Relaxed crystal structures

MnPdF4 (Pmmm), relaxed in r2SCAN+U:
{"group": "Pmmm", "cell": {"a": 7.019, "b": 6.999, "c": 3.325}, "sites": [["Mn", "1a", 0, 0, 0], ["Mn", "1d", 0.5, 0, 0.5], ["Pd", "1f", 0.5, 0.5, 0], ["Pd", "1g", 0, 0.5, 0.5], ["F", "2i", 0.305, 0, 0], ["F", "2p", 0.5, 0.2956, 0.5], ["F", "2k", 0.1973, 0.5, 0], ["F", "2n", 0, 0.1889, 0.5]]}

MnFeF6 (P4/mmm), relaxed in r2SCAN+U:
{"group": "P4/mmm", "cell": {"a": 3.852, "c": 7.698}, "sites": [["Fe", "1a", 0, 0, 0], ["Mn", "1b", 0, 0, 0.5], ["F", "2f", 0, 0.5, 0], ["F", "2e", 0, 0.5, 0.5], ["F", "2g", 0, 0, 0.2519]]}
